Relaxed crystal structures

Cu2ZnSiSe4 (Pmn21), relaxed in r2SCANh:
{"group": "Pmn2_1", "cell": {"a": 7.73, "b": 6.78, "c": 6.45}, "sites": [["Cu", "4b", 0.2476, 0.1735, 0], ["Zn", "2a", 0, 0.3489, 0.4894], ["Si", "2a", 0, 0.6691, 0.9897], ["Se", "2a", 0, 0.3518, 0.8721], ["Se", "2a", 0, 0.6806, 0.3454], ["Se", "4b", 0.2393, 0.8361, 0.8714]]}

Cu2CdSiSe4 (Pmn21), relaxed in r2SCANh:
{"group": "Pmn2_1", "cell": {"a": 8.004, "b": 6.815, "c": 6.566}, "sites": [["Cu", "4b", 0.2523, 0.1762, 0], ["Cd", "2a", 0, 0.6516, 0.0058], ["Si", "2a", 0, 0.3217, 0.5071], ["Se", "2a", 0, 0.294, 0.159], ["Se", "2a", 0, 0.6448, 0.6013], ["Se", "4b", 0.2272, 0.1579, 0.6338]]}

CdZn3S4 (Pmn21), relaxed in r2SCANh:
{"group": "Pmn2_1", "cell": {"a": 7.788, "b": 6.739, "c": 6.371}, "sites": [["Zn", "4b", 0.249, 0.1644, 0], ["Cd", "2a", 0, 0.3354, 0.5019], ["Zn", "2a", 0, 0.674, 0.0014], ["S", "2a", 0, 0.3391, 0.9], ["S", "2a", 0, 0.6889, 0.3684], ["S", "4b", 0.237, 0.8419, 0.867]]}

HgZn3S4 (Pmn21), relaxed in r2SCANh:
{"group": "Pmn2_1", "cell": {"a": 7.786, "b": 6.738, "c": 6.395}, "sites": [["Zn", "4b", 0.2494, 0.1643, 0], ["Hg", "2a", 0, 0.3352, 0.5062], ["Zn", "2a", 0, 0.6742, 0.0017], ["S", "2a", 0, 0.3393, 0.9036], ["S", "2a", 0, 0.6905, 0.367], ["S", "4b", 0.2357, 0.8427, 0.8655]]}
